Relaxed crystal structures

LiPbIF2 (P4mm), relaxed in r2SCAN+rVV10:
{"group": "P4mm", "cell": {"a": 4.044, "c": 6.521}, "sites": [["Pb", "1a", 0, 0, 0], ["Li", "1b", 0.5, 0.5, 0.7153], ["I", "1b", 0.5, 0.5, 0.2787], ["F", "2c", 0.5, 0, 0.79]]}

LiPbF3 (P63), relaxed in r2SCAN+rVV10:
{"group": "P6_3", "cell": {"a": 5.487, "c": 4.684}, "sites": [["Pb", "2b", "1/3", "2/3", 0], ["Li", "2a", 0, 0, 0.8735], ["F", "6c", 0.178, 0.3287, 0.6284]]}

Pb2MgF6 (P21), relaxed in r2SCAN+rVV10:
{"group": "P2_1", "cell": {"a": 5.698, "b": 4.312, "c": 11.404, "beta": 119.87}, "sites": [["Pb", "2a", 0.6824, 0.0232, 0.9282], ["Pb", "2a", 0.6505, 0, 0.4055], ["Mg", "2a", 0.0067, 0.8463, 0.7479], ["F", "2a", 0.3478, 0.6048, 0.8608], ["F", "2a", 0.8973, 0.6067, 0.5797], ["F", "2a", 0.7991, 0.6067, 0.8157], ["F", "2a", 0.6652, 0.072, 0.6344], ["F", "2a", 0.1271, 0.0792, 0.92], ["F", "2a", 0.248, 0.0749, 0.6991]]}

PbCuF3 (P63), relaxed in r2SCAN+rVV10:
{"group": "P6_3", "cell": {"a": 5.99, "c": 4.665}, "sites": [["Pb", "2b", "1/3", "2/3", 0], ["Cu", "2a", 0, 0, 1.1237], ["F", "6c", 0.2739, 0.3692, 0.6167]]}

LiPbF3 (P63), relaxed in r2SCAN:
{"group": "P6_3", "cell": {"a": 5.553, "c": 4.767}, "sites": [["Pb", "2b", "1/3", "2/3", 0], ["Li", "2a", 0, 0, 0.8917], ["F", "6c", 0.1894, 0.3258, 0.6476]]}
